Relaxed structures from a DFT study of P on N's site in InAl7N8 (Cm)

They can include metastable forms and reference structures, such as a clean host or a free molecule. Learned potentials proposed many of the starting structures, and made any amorphous part.

A periodic cell (Al28In4N31P, charge +5, net moment 1 μB), relaxed in HSE06:
64
Lattice="-5.0701 6.3149 5.4776 5.0701 6.3149 -5.4776 -5.1002 6.3149 -5.4806" pbc="T T T"
Al 0.142 11.178 -8.037
N -0.832 9.564 -7.567
Al -2.501 12.687 -7.357
Al -2.607 15.805 -7.441
N -0.601 12.698 -7.303
Al -2.757 9.422 -7.167
N -3.059 15.738 -5.571
N -2.843 6.289 -5.457
Al -0.817 6.384 -5.5
In -0.039 9.495 -5.527
N 2.059 9.521 -5.528
N -3.023 12.648 -5.537
Al -0.072 12.646 -5.458
N -3.245 9.519 -5.401
Al 2.56 8 -4.581
Al -2.534 14.19 -4.586
N -0.782 7.887 -4.492
N -5.741 8.032 -4.474
N -5.791 11.022 -4.489
Al -2.584 11.104 -4.529
N -0.713 11.176 -4.529
N -5.89 14.485 -4.5
N -5.191 17.205 -4.464
Al -2.65 7.997 -4.434
N 1.98 4.7 -2.841
Al -0.03 7.906 -2.805
N 1.886 7.87 -2.823
Al -5.119 11.108 -2.752
Al -0.045 11.083 -2.8
N -3.223 14.303 -2.816
N -3.068 4.771 -2.674
Al -5.094 7.966 -2.722
N -3.206 11.125 -2.688
Al -5.109 14.23 -2.738
Al -0.088 4.779 -2.648
N -3.199 8.005 -2.624
N -0.685 6.372 -1.973
N -5.797 9.539 -2.019
Al -2.588 12.747 -1.95
N -0.707 12.652 -2.006
N -0.593 9.499 -1.873
Al -7.686 12.614 -1.929
N -5.766 12.689 -1.887
Al -2.484 3.168 -1.845
N -0.569 3.184 -1.825
Al -2.558 6.397 -1.828
Al -2.494 9.598 -1.803
Al 0.156 9.392 -0.193
In -5.276 9.469 -0.065
In -0.116 12.684 -0.053
N -3.199 6.332 -0.022
In -0.023 6.382 -0.002
Al -0.069 3.225 0.052
N -2.936 9.752 0.222
Al -2.565 4.768 0.91
Al -2.704 7.8 0.94
Al -8.257 10.989 0.944
N -5.07 11.315 0.938
P -3.375 11.328 0.918
N -5.724 7.81 1.004
Al -1.509 9.872 1.613
N -3.219 4.759 2.699
Al -5.109 7.919 2.742
N -3.203 7.916 2.754

A periodic cell (Al28In4N31P, charge +4), relaxed in HSE06:
64
Lattice="-5.0701 6.3149 5.4776 5.0701 6.3149 -5.4776 -5.1002 6.3149 -5.4806" pbc="T T T"
Al -0.042 10.991 -8.158
N -0.736 9.42 -7.438
Al -2.621 9.447 -7.299
Al 2.582 9.388 -7.348
N -0.636 12.576 -7.302
Al -2.549 12.661 -7.312
Al -2.787 15.839 -7.018
N -3.214 9.442 -5.458
In 0.001 9.364 -5.5
N -3.013 12.588 -5.471
Al -0.1 12.606 -5.472
N 2.141 9.102 -5.428
P 2.633 7.349 -5.303
N -3.271 15.808 -5.294
N -5.889 7.877 -4.6
Al -2.536 11.02 -4.568
Al -2.587 14.179 -4.558
Al -2.59 7.948 -4.479
N -5.894 10.774 -4.483
N -0.64 11.085 -4.531
N -5.803 14.243 -4.49
N -5.743 17.264 -4.456
N -0.728 7.777 -4.422
Al -0.018 10.975 -2.796
Al -5.125 14.189 -2.756
N -3.217 14.213 -2.791
Al -0.031 4.74 -2.744
N 1.875 4.748 -2.676
Al -5.08 7.767 -2.679
N -3.23 7.913 -2.71
Al 0.018 7.864 -2.711
Al -5.095 11.024 -2.742
N -3.18 11.057 -2.73
N -3.204 4.689 -2.61
N 1.916 8.011 -2.539
N -5.908 9.406 -2.087
N -0.564 12.578 -2.057
Al -2.432 12.691 -2.071
N -0.711 6.293 -1.962
N -0.594 3.116 -1.876
Al -7.633 12.627 -1.945
N -5.72 12.584 -1.858
Al -2.589 6.317 -1.839
Al -2.494 9.498 -1.834
N -0.587 9.46 -1.806
Al -0.002 3.118 -0.104
In -5.103 9.452 -0.072
In -10.038 12.496 -0.108
In -0.006 6.246 -0.012
N -3.211 6.37 -0.021
N -3 9.548 -0.009
N -7.923 12.598 -0.004
Al -5.832 12.597 0.018
Al -0.102 9.422 0.063
Al -2.607 4.942 0.912
N -5.776 7.778 0.947
Al -2.562 7.929 0.922
N -5.791 11.075 1.005
Al -7.669 10.977 1.091
Al -2.482 10.95 1.112
Al -1.982 2.733 1.803
N -3.148 4.654 2.699
Al -5.061 7.875 2.667
N -3.174 7.881 2.72

A periodic cell (Al28In4N31P, charge +3, net moment 1 μB), relaxed in HSE06:
64
Lattice="-5.0701 6.3149 5.4776 5.0701 6.3149 -5.4776 -5.1002 6.3149 -5.4806" pbc="T T T"
Al -0.003 11.045 -8.038
N -0.731 9.451 -7.425
Al -2.481 12.629 -7.269
N -0.587 12.655 -7.274
Al -2.624 15.813 -7.285
Al -2.61 9.395 -7.215
Al -0.915 6.423 -5.53
In 4.987 6.386 -5.534
In 0.008 9.467 -5.47
N 2.112 9.479 -5.493
N -2.979 12.638 -5.463
N -3.192 15.747 -5.491
N -3.227 9.469 -5.431
Al -2.557 11.044 -4.565
Al -2.536 14.227 -4.57
N -5.717 8.031 -4.451
N -5.781 10.95 -4.483
N -0.684 11.178 -4.493
N -5.755 14.287 -4.485
N -0.823 7.884 -4.447
Al -2.678 7.991 -4.424
Al 2.616 8.135 -4.36
N -5.399 17.226 -4.448
Al -0.047 7.875 -2.76
Al -0.047 11.045 -2.761
N -3.194 14.259 -2.769
N -3.174 4.719 -2.663
Al 0.162 4.801 -2.722
Al -5.099 7.928 -2.664
N 1.886 7.881 -2.684
Al -5.146 11.049 -2.743
N -3.218 11.01 -2.746
Al -5.116 14.225 -2.746
N 2.045 4.683 -2.59
N -3.215 7.916 -2.644
Al -2.612 12.639 -2.097
N -0.686 6.293 -2.009
Al -7.702 12.6 -1.967
N -0.74 12.649 -1.993
N -0.559 3.213 -1.882
N -5.809 9.504 -1.92
N -5.803 12.65 -1.904
Al -2.471 3.161 -1.847
Al -2.575 6.314 -1.819
Al -2.488 9.476 -1.812
N -0.589 9.469 -1.849
Al -0.024 9.349 -0.055
Al -0.036 3.21 0.003
Al -5.103 6.346 0.046
N -3.161 6.299 0.015
In 0.021 6.294 -0.028
N -2.854 9.407 0.04
In -4.972 9.529 -0.017
N -7.962 12.582 0.023
P -3.444 12.309 0.235
N -4.886 11.539 0.806
Al -2.547 4.756 0.925
Al -2.521 7.812 0.95
N -5.726 7.874 0.976
Al -8.346 10.976 0.979
Al -2.189 10.688 1.226
N -3.219 4.716 2.725
Al -5.096 7.928 2.715
N -3.205 7.876 2.752

A periodic cell (Al28In4N31P, charge +2), relaxed in HSE06:
64
Lattice="-5.0701 6.3149 5.4776 5.0701 6.3149 -5.4776 -5.1002 6.3149 -5.4806" pbc="T T T"
Al -0.024 11.039 -8.045
N -0.725 9.44 -7.418
Al -2.485 12.643 -7.275
N -0.589 12.655 -7.276
Al -2.619 15.816 -7.271
Al -2.607 9.401 -7.233
Al -0.882 6.417 -5.513
In 4.96 6.391 -5.534
In 0.023 9.459 -5.468
N 2.123 9.481 -5.478
In -5.071 12.606 -5.509
N -2.972 12.634 -5.464
N -3.191 15.752 -5.472
N -3.231 9.463 -5.449
P 1.683 6.098 -5.287
Al -2.553 11.034 -4.575
Al -2.531 14.221 -4.558
N -5.779 10.953 -4.483
N -0.677 11.175 -4.5
N -5.747 14.28 -4.48
N -5.41 17.225 -4.45
N -0.83 7.893 -4.434
N -5.735 8.036 -4.447
Al -2.683 7.988 -4.432
Al 2.554 8.06 -4.36
N -3.215 10.983 -2.789
Al -0.045 11.05 -2.762
N -3.184 14.237 -2.761
N -3.186 4.714 -2.656
Al 0.168 4.821 -2.748
Al -5.109 7.933 -2.671
Al -0.038 7.881 -2.749
Al -5.136 11.043 -2.745
Al -5.104 14.216 -2.741
N 2.057 4.692 -2.605
N -3.221 7.907 -2.65
N 1.885 7.914 -2.629
N -0.689 6.298 -2.001
Al -7.698 12.604 -1.953
Al -2.634 12.589 -2.045
N -0.733 12.649 -2.006
N -0.56 3.22 -1.892
N -5.804 9.507 -1.916
N -5.801 12.646 -1.9
Al -2.476 3.149 -1.838
Al -2.579 6.31 -1.817
Al -2.495 9.473 -1.819
N -0.594 9.476 -1.844
Al -0.05 3.204 0.004
Al -5.1 6.349 0.043
N -3.158 6.292 0.02
N -2.848 9.382 0.032
Al -0.029 9.351 -0.048
In -4.965 9.56 -0.01
N -7.959 12.584 0.027
N -4.878 11.529 0.817
Al -2.545 4.746 0.932
Al -2.518 7.81 0.95
N -5.719 7.88 0.965
Al -8.347 10.985 0.984
Al -2.231 10.736 1.16
N -3.216 4.722 2.735
Al -5.1 7.927 2.709
N -3.204 7.874 2.75

A periodic cell (Al28In4N31P, charge +1, net moment 1 μB), relaxed in HSE06:
64
Lattice="-5.0701 6.3149 5.4776 5.0701 6.3149 -5.4776 -5.1002 6.3149 -5.4806" pbc="T T T"
Al -0.015 11.017 -8.159
N -0.726 9.443 -7.427
Al -2.616 9.421 -7.27
Al -2.507 12.619 -7.321
N -0.593 12.619 -7.299
Al -2.616 15.817 -7.27
Al -0.712 6.305 -5.464
P 1.858 6.306 -5.455
N -3.184 9.45 -5.463
In 0.027 9.43 -5.484
Al -5.111 9.492 -5.463
N 2.124 9.533 -5.469
In -5.063 12.619 -5.495
N -2.963 12.618 -5.495
Al -5.111 15.747 -5.463
N -3.184 15.788 -5.463
Al -0.038 12.619 -5.447
Al -2.535 11.017 -4.595
Al -2.536 14.22 -4.595
Al -2.633 7.938 -4.473
N -5.756 10.945 -4.483
N -0.663 11.132 -4.496
N -5.756 14.293 -4.483
N -0.752 7.823 -4.432
N -5.667 8.022 -4.448
Al 2.647 8.142 -4.359
N -5.668 17.216 -4.448
N -3.187 10.989 -2.809
Al -0.016 11.029 -2.756
N -3.188 14.249 -2.808
N -3.19 4.705 -2.674
Al -0.019 4.739 -2.72
Al -5.084 7.906 -2.681
N -3.19 7.904 -2.675
Al -0.018 7.868 -2.718
Al -5.108 11.024 -2.746
Al -5.109 14.213 -2.746
N 1.902 4.691 -2.648
N 1.903 7.917 -2.649
Al -2.538 12.619 -2.158
N -0.702 6.303 -1.961
N -0.665 12.62 -1.996
N -5.797 9.48 -1.949
Al -7.667 12.619 -1.91
N -5.751 12.618 -1.874
Al -2.492 3.134 -1.825
N -0.583 3.141 -1.82
Al -2.592 6.304 -1.817
Al -2.492 9.474 -1.824
N -0.583 9.467 -1.82
N -3.161 6.304 0.017
N -2.946 9.389 0.009
In -5.042 9.493 -0.007
N -7.984 12.619 -0.002
In -0.023 12.617 -0.007
Al -2.528 4.775 0.939
Al -2.528 7.832 0.939
N -5.734 7.792 0.98
Al -7.706 10.986 1.005
N -5.824 11.101 1.044
Al -2.424 10.78 1.119
N -3.184 4.735 2.741
Al -5.086 7.894 2.719
N -3.185 7.874 2.741

A periodic cell (Al28In4N31P), relaxed in HSE06:
64
Lattice="-5.0701 6.3149 5.4776 5.0701 6.3149 -5.4776 -5.1002 6.3149 -5.4806" pbc="T T T"
Al -0.01 11.02 -8.156
N -0.721 9.449 -7.417
Al -2.612 9.434 -7.271
Al -2.514 12.628 -7.323
N -0.599 12.628 -7.301
Al -2.612 15.823 -7.271
N -3.014 6.313 -5.469
P 1.861 6.313 -5.456
In 0.026 9.416 -5.47
Al -5.104 9.5 -5.456
N -3.182 9.464 -5.464
N 2.125 9.543 -5.464
In -5.057 12.628 -5.492
N -2.958 12.628 -5.49
Al -5.104 15.757 -5.456
N -3.182 15.792 -5.464
Al -0.434 6.313 -5.438
Al -0.037 12.628 -5.449
Al -2.53 11.023 -4.586
Al -2.53 14.233 -4.586
Al -2.647 7.914 -4.49
N -5.749 10.958 -4.478
N -0.656 11.136 -4.501
N -5.749 14.298 -4.478
N -0.79 7.828 -4.424
N -5.662 8.047 -4.435
Al 2.648 8.114 -4.385
N -5.662 17.209 -4.435
N -3.181 11.005 -2.802
Al 0 11.042 -2.76
N -3.181 14.251 -2.802
N -3.192 4.716 -2.668
Al -0.028 4.746 -2.726
N 1.902 4.7 -2.655
Al -5.081 7.921 -2.678
N -3.192 7.91 -2.668
Al -0.028 7.88 -2.726
N 1.902 7.926 -2.654
Al -5.108 11.048 -2.733
Al -5.108 14.208 -2.733
Al -2.509 12.628 -2.101
N -0.7 6.313 -1.953
N -0.636 12.628 -2.027
N -5.791 9.493 -1.94
Al -7.667 12.628 -1.856
N -5.772 12.628 -1.863
Al -2.495 3.145 -1.823
N -0.582 3.146 -1.816
Al -2.594 6.313 -1.813
Al -2.495 9.482 -1.823
N -0.583 9.48 -1.816
N -3.158 6.313 0.025
N -2.945 9.399 0.014
In -5.043 9.525 0.007
In -0.089 12.628 -0.012
Al -2.523 4.781 0.948
Al -2.523 7.845 0.948
N -5.726 7.805 0.976
Al -7.717 11.027 0.988
Al -2.422 10.828 1.092
N -5.86 11.113 1.054
N -3.174 4.741 2.746
Al -5.07 7.899 2.718
N -3.174 7.885 2.746

A periodic cell (Al28In4N31P, charge -2), relaxed in HSE06:
64
Lattice="-5.0701 6.3149 5.4776 5.0701 6.3149 -5.4776 -5.1002 6.3149 -5.4806" pbc="T T T"
Al -0.007 11.033 -8.173
N -0.721 9.456 -7.423
Al -2.603 9.425 -7.268
Al -2.488 12.629 -7.296
N -0.578 12.629 -7.281
Al -2.603 15.832 -7.266
P 1.77 6.314 -5.46
In 0.069 9.412 -5.495
N -3.154 9.455 -5.451
N 2.157 9.531 -5.47
In -5.041 12.628 -5.469
N -2.941 12.628 -5.467
N -2.505 6.31 -5.366
Al -0.579 6.312 -5.392
Al -5.087 9.426 -5.445
Al -0.018 12.628 -5.436
Al -5.086 15.829 -5.446
N -3.154 15.802 -5.45
Al -2.494 11.023 -4.562
Al -2.494 14.233 -4.561
Al -2.559 7.927 -4.457
N -5.734 10.932 -4.509
N -0.619 11.112 -4.536
N -5.733 14.326 -4.511
N -0.701 7.906 -4.355
N -5.69 8.008 -4.415
Al 2.646 8.078 -4.387
N -5.683 17.256 -4.423
N -3.237 10.956 -2.814
Al -5.142 14.216 -2.75
N -3.235 14.299 -2.813
N -3.179 4.719 -2.654
Al 0.014 4.724 -2.682
Al -5.078 7.912 -2.692
N -3.18 7.908 -2.655
Al 0.013 7.902 -2.683
Al -5.143 11.041 -2.749
Al -0.013 11.084 -2.742
N 1.93 4.712 -2.625
N 1.928 7.916 -2.623
N -0.897 12.624 -2.29
Al -2.659 12.627 -2.135
N -0.676 6.313 -1.939
N -5.791 9.488 -1.94
N -5.773 12.629 -1.926
Al -2.482 3.137 -1.821
N -0.572 3.131 -1.797
Al -2.573 6.313 -1.808
Al -2.482 9.49 -1.822
N -0.572 9.496 -1.798
Al -7.739 12.63 -1.777
N -3.132 6.314 0.028
N -2.91 9.413 0.007
In -4.998 9.527 -0.013
Al -2.503 4.767 0.946
N -5.688 7.827 0.946
Al -2.502 7.861 0.945
Al -7.627 11.012 1.023
Al -2.42 10.867 1.088
N -5.769 11.034 1.125
N -3.164 4.729 2.724
Al -5.08 7.853 2.742
N -3.161 7.9 2.721
In -5.054 6.322 5.274

A periodic cell (Al28In4N31P, charge +2, net moment 2 μB), relaxed in HSE06:
64
Lattice="-5.0701 6.3149 5.4776 5.0701 6.3149 -5.4776 -5.1002 6.3149 -5.4806" pbc="T T T"
Al 0.004 11.034 -8.145
N -0.729 9.459 -7.433
Al -2.616 9.427 -7.257
Al -2.504 12.628 -7.289
N -0.592 12.628 -7.292
Al -2.616 15.83 -7.257
N -2.891 6.313 -5.477
Al -0.768 6.313 -5.474
In 0.011 9.442 -5.485
Al -5.105 9.496 -5.466
N -3.183 9.459 -5.456
N 2.117 9.47 -5.464
In -5.074 12.628 -5.485
N -2.973 12.628 -5.474
Al -5.105 15.76 -5.466
N -3.183 15.797 -5.456
Al -0.041 12.628 -5.443
Al -2.537 11.025 -4.592
Al -2.536 14.232 -4.592
Al -2.627 7.955 -4.462
N -5.765 10.942 -4.487
N -0.664 11.142 -4.492
N -5.765 14.314 -4.487
N -0.737 7.824 -4.434
N -5.654 8.012 -4.444
N -5.654 17.245 -4.444
Al 2.695 8.165 -4.29
N -3.186 11.001 -2.8
Al -0.01 11.034 -2.758
N -3.186 14.256 -2.8
N -3.177 4.711 -2.664
Al -0.019 4.752 -2.712
Al -5.066 7.908 -2.667
N -3.177 7.915 -2.664
Al -0.019 7.874 -2.713
Al -5.111 11.03 -2.749
Al -5.112 14.226 -2.749
N 1.907 4.712 -2.639
N 1.907 7.915 -2.639
Al -2.517 12.628 -2.189
N -0.696 6.313 -1.954
N -5.799 9.482 -1.955
N -0.659 12.628 -1.994
Al -7.67 12.628 -1.926
N -5.755 12.628 -1.881
Al -2.482 3.135 -1.829
N -0.577 3.149 -1.818
Al -2.58 6.313 -1.811
Al -2.482 9.491 -1.829
N -0.577 9.478 -1.818
N -3.161 6.313 0.02
In -5.059 9.499 -0.007
N -2.953 9.471 0.013
P -3.256 12.628 -0.014
Al -2.53 4.772 0.938
Al -2.53 7.855 0.938
N -5.733 7.8 0.986
Al -7.697 10.986 1.015
N -5.807 11.117 1.044
Al -2.375 10.776 1.188
N -3.181 4.735 2.736
Al -5.08 7.907 2.72
N -3.181 7.891 2.736
In -5.064 6.313 5.458

A periodic cell (Al28In4N31P, charge +6), relaxed in DD-RSH-CAM:
64
Lattice="-5.0701 6.3149 5.4776 5.0701 6.3149 -5.4776 -5.1002 6.3149 -5.4806" pbc="T T T"
Al 0.131 11.18 -8.032
N -0.84 9.566 -7.571
Al -2.61 15.838 -7.376
Al -2.489 12.7 -7.349
N -0.596 12.704 -7.294
Al -2.749 9.409 -7.193
N -2.855 6.285 -5.454
Al -0.853 6.37 -5.491
In 4.971 6.371 -5.518
In -0.05 9.484 -5.524
N 2.061 9.47 -5.517
N -3.025 12.643 -5.534
Al -0.071 12.643 -5.451
N -3.071 15.745 -5.533
N -3.239 9.504 -5.435
Al -2.579 11.074 -4.583
Al -2.541 14.193 -4.595
N -0.778 7.871 -4.487
N -5.723 8.04 -4.466
N -5.802 11.011 -4.494
N -0.712 11.174 -4.523
N -5.896 14.497 -4.495
N -5.189 17.213 -4.456
Al -2.643 7.996 -4.435
Al 2.627 8.155 -4.386
N 2.024 4.751 -2.94
Al -0.044 7.909 -2.792
Al -5.138 11.096 -2.759
Al -0.035 11.071 -2.797
N -3.222 14.265 -2.776
N -3.08 4.756 -2.651
Al -0.102 4.788 -2.665
N 1.877 7.907 -2.745
Al -5.075 7.967 -2.703
N -3.22 11.077 -2.746
Al -5.127 14.229 -2.734
N -3.191 7.998 -2.627
Al -2.53 12.661 -2.188
N -0.688 6.369 -1.975
N -5.805 9.534 -2.013
N -0.715 12.653 -1.991
N -0.594 9.504 -1.866
Al -7.682 12.615 -1.931
N -5.764 12.683 -1.875
Al -2.474 3.163 -1.835
N -0.559 3.191 -1.831
Al -2.56 6.389 -1.825
Al -2.489 9.587 -1.813
Al 0.145 9.403 -0.182
In -5.277 9.453 -0.058
Al -0.055 3.232 0.041
N -3.198 6.331 -0.017
In -0.031 6.379 -0.003
N -2.932 9.802 0.198
Al -2.569 4.77 0.908
Al -2.688 7.791 0.947
N -5.091 11.305 0.931
P -3.414 11.348 0.857
N -5.738 7.797 1.014
Al -8.269 10.991 0.97
Al -1.521 9.904 1.603
N -3.216 4.759 2.704
Al -5.107 7.924 2.739
N -3.21 7.909 2.747

A periodic cell (Al28In4N31P, charge +5, net moment 1 μB), relaxed in DD-RSH-CAM:
64
Lattice="-5.0701 6.3149 5.4776 5.0701 6.3149 -5.4776 -5.1002 6.3149 -5.4806" pbc="T T T"
Al 0.136 11.18 -8.041
N -0.833 9.563 -7.572
Al -2.499 12.69 -7.358
Al -2.606 15.811 -7.434
N -0.6 12.699 -7.303
Al -2.755 9.419 -7.172
N -3.065 15.742 -5.568
N -2.843 6.284 -5.454
Al -0.817 6.379 -5.495
In -0.041 9.491 -5.524
N 2.061 9.529 -5.526
N -3.021 12.65 -5.54
Al -0.071 12.646 -5.457
N -3.24 9.516 -5.408
Al 2.571 8.026 -4.564
Al -2.536 14.191 -4.59
N -0.786 7.88 -4.49
N -5.735 8.041 -4.47
N -5.79 11.02 -4.487
Al -2.58 11.103 -4.539
N -0.712 11.177 -4.53
N -5.888 14.487 -4.499
N -5.19 17.204 -4.464
Al -2.648 7.996 -4.435
N 1.977 4.697 -2.843
Al -0.032 7.903 -2.804
N 1.886 7.878 -2.817
Al -5.12 11.106 -2.752
Al -0.041 11.083 -2.803
N -3.223 14.301 -2.819
N -3.078 4.771 -2.67
Al -5.092 7.97 -2.72
N -3.205 11.122 -2.697
Al -5.11 14.229 -2.738
Al -0.092 4.779 -2.647
N -3.198 8.005 -2.625
N -0.69 6.37 -1.976
N -5.798 9.539 -2.019
Al -2.578 12.743 -1.976
N -0.702 12.652 -2.014
N -0.593 9.5 -1.873
Al -7.685 12.613 -1.926
N -5.769 12.688 -1.883
Al -2.487 3.169 -1.842
N -0.572 3.184 -1.826
Al -2.562 6.396 -1.828
Al -2.492 9.6 -1.806
Al 0.154 9.396 -0.193
In -5.279 9.468 -0.063
In -0.127 12.686 -0.053
N -3.197 6.336 -0.019
In -0.024 6.38 -0.005
Al -0.064 3.227 0.052
N -2.938 9.749 0.231
Al -2.562 4.771 0.911
Al -2.699 7.798 0.945
Al -8.266 10.989 0.949
N -5.066 11.31 0.943
P -3.38 11.314 0.926
N -5.729 7.807 1.003
Al -1.501 9.87 1.61
N -3.217 4.76 2.699
Al -5.11 7.919 2.738
N -3.204 7.913 2.754

A periodic cell (Al28In4N31P, charge +4), relaxed in DD-RSH-CAM:
64
Lattice="-5.0701 6.3149 5.4776 5.0701 6.3149 -5.4776 -5.1002 6.3149 -5.4806" pbc="T T T"
Al -0.039 10.99 -8.156
N -0.736 9.42 -7.439
Al 2.585 9.385 -7.351
Al -2.62 9.444 -7.296
N -0.634 12.576 -7.302
Al -2.547 12.66 -7.312
Al -2.789 15.836 -7.024
N -3.215 9.443 -5.457
In -0.001 9.361 -5.496
N -3.009 12.589 -5.472
Al -0.098 12.604 -5.47
N 2.145 9.108 -5.429
P 2.643 7.37 -5.31
N -3.267 15.806 -5.302
N -5.889 7.888 -4.6
Al -2.536 11.022 -4.57
Al -2.584 14.179 -4.562
Al -2.596 7.95 -4.476
N -5.893 10.777 -4.479
N -0.641 11.087 -4.53
N -5.802 14.246 -4.488
N -5.738 17.257 -4.453
N -0.739 7.776 -4.42
Al -0.018 10.977 -2.798
Al -5.126 14.19 -2.756
N -3.215 14.212 -2.797
Al -0.031 4.742 -2.747
N 1.877 4.743 -2.678
Al -5.081 7.768 -2.674
N -3.232 7.911 -2.707
Al 0.015 7.863 -2.713
Al -5.098 11.025 -2.739
N -3.18 11.059 -2.731
N -3.203 4.687 -2.613
N 1.915 8.013 -2.537
N -5.91 9.406 -2.09
N -0.562 12.578 -2.062
Al -2.426 12.694 -2.082
N -0.712 6.292 -1.965
N -0.592 3.117 -1.877
Al -7.635 12.63 -1.941
N -5.727 12.586 -1.855
Al -2.59 6.314 -1.84
Al -2.494 9.499 -1.832
N -0.589 9.461 -1.807
Al -0.003 3.124 -0.105
In -5.105 9.455 -0.067
In -10.047 12.498 -0.107
In -0.004 6.251 -0.016
N -3.207 6.363 -0.019
N -2.998 9.539 -0.008
N -7.928 12.599 -0.002
Al -5.849 12.599 0.023
Al -0.098 9.42 0.063
Al -2.599 4.947 0.922
N -5.774 7.775 0.948
Al -2.558 7.924 0.922
N -5.801 11.079 1.007
Al -2.47 10.924 1.121
Al -7.673 10.974 1.089
Al -1.982 2.732 1.804
N -3.15 4.656 2.7
Al -5.059 7.873 2.667
N -3.173 7.88 2.718

A periodic cell (Al28In4N31P, charge +3, net moment 1 μB), relaxed in DD-RSH-CAM:
64
Lattice="-5.0701 6.3149 5.4776 5.0701 6.3149 -5.4776 -5.1002 6.3149 -5.4806" pbc="T T T"
Al -0.004 11.044 -8.041
N -0.733 9.452 -7.428
Al -2.479 12.629 -7.269
N -0.588 12.654 -7.274
Al -2.624 15.815 -7.281
Al -2.61 9.396 -7.215
Al -0.919 6.422 -5.528
In 4.982 6.385 -5.532
In 0.005 9.464 -5.47
N 2.113 9.484 -5.491
N -2.977 12.638 -5.464
N -3.195 15.748 -5.49
N -3.224 9.469 -5.431
Al -2.555 11.045 -4.567
Al -2.535 14.228 -4.573
N -5.781 10.948 -4.481
N -0.683 11.178 -4.491
N -5.756 14.29 -4.483
N -0.827 7.881 -4.446
N -5.717 8.033 -4.449
Al -2.676 7.992 -4.423
Al 2.621 8.151 -4.355
N -5.402 17.223 -4.447
Al -0.048 7.873 -2.761
Al -0.044 11.046 -2.762
N -3.193 14.257 -2.771
N -3.179 4.718 -2.663
Al 0.163 4.803 -2.721
Al -5.098 7.927 -2.665
N 1.888 7.884 -2.686
Al -5.146 11.048 -2.743
N -3.216 11.013 -2.748
Al -5.118 14.227 -2.746
N 2.045 4.682 -2.59
N -3.215 7.917 -2.645
Al -2.604 12.64 -2.108
N -0.685 6.293 -2.01
Al -7.701 12.602 -1.967
N -0.736 12.649 -1.997
N -0.559 3.213 -1.881
N -5.809 9.504 -1.923
N -5.806 12.651 -1.902
Al -2.472 3.162 -1.846
Al -2.575 6.313 -1.822
Al -2.485 9.476 -1.812
N -0.589 9.468 -1.849
Al -0.026 9.35 -0.053
Al -0.034 3.21 0.007
Al -5.103 6.345 0.048
N -3.159 6.299 0.015
In 0.02 6.296 -0.027
N -2.85 9.402 0.04
In -4.968 9.526 -0.019
N -7.963 12.58 0.025
P -3.452 12.3 0.243
N -4.892 11.539 0.806
Al -2.545 4.758 0.923
Al -2.519 7.811 0.948
N -5.726 7.871 0.978
Al -8.353 10.975 0.98
Al -2.191 10.682 1.225
N -3.216 4.717 2.725
Al -5.094 7.928 2.714
N -3.203 7.876 2.751

A periodic cell (Al28In4N31P, charge +2), relaxed in DD-RSH-CAM:
64
Lattice="-5.0701 6.3149 5.4776 5.0701 6.3149 -5.4776 -5.1002 6.3149 -5.4806" pbc="T T T"
Al -0.025 11.038 -8.047
N -0.726 9.441 -7.42
Al -2.484 12.643 -7.274
N -0.589 12.654 -7.276
Al -2.619 15.817 -7.27
Al -2.607 9.402 -7.232
Al -0.884 6.415 -5.511
In 4.954 6.39 -5.533
In 0.019 9.457 -5.467
N 2.123 9.484 -5.476
In -5.072 12.607 -5.507
N -2.97 12.635 -5.465
N -3.193 15.753 -5.472
N -3.229 9.463 -5.448
P 1.683 6.095 -5.284
Al -2.552 11.036 -4.575
Al -2.529 14.221 -4.56
N -5.779 10.951 -4.482
N -0.677 11.176 -4.498
N -5.748 14.282 -4.479
N -0.833 7.889 -4.434
N -5.735 8.039 -4.445
Al -2.68 7.987 -4.431
Al 2.557 8.067 -4.358
N -5.41 17.222 -4.449
Al -0.039 7.88 -2.75
N -3.214 10.985 -2.79
Al -0.043 11.051 -2.762
N -3.185 14.237 -2.764
N -3.19 4.713 -2.657
Al 0.171 4.824 -2.748
Al -5.108 7.933 -2.671
N -3.221 7.908 -2.651
Al -5.137 11.042 -2.745
Al -5.107 14.217 -2.742
N 2.058 4.69 -2.605
N 1.886 7.917 -2.629
Al -2.631 12.59 -2.051
N -0.688 6.298 -2.003
Al -7.698 12.605 -1.953
N -0.732 12.649 -2.009
N -0.56 3.22 -1.891
N -5.804 9.506 -1.919
N -5.805 12.647 -1.898
Al -2.476 3.15 -1.837
Al -2.579 6.31 -1.819
Al -2.493 9.473 -1.819
N -0.594 9.475 -1.844
Al -0.048 3.204 0.008
Al -5.1 6.347 0.045
N -3.155 6.292 0.019
N -2.845 9.38 0.032
Al -0.03 9.352 -0.046
In -4.962 9.559 -0.012
N -7.96 12.581 0.029
N -4.878 11.531 0.816
Al -2.543 4.746 0.931
Al -2.516 7.81 0.949
N -5.719 7.877 0.966
Al -8.352 10.983 0.985
Al -2.23 10.73 1.162
N -3.214 4.723 2.735
Al -5.099 7.926 2.708
N -3.203 7.874 2.75
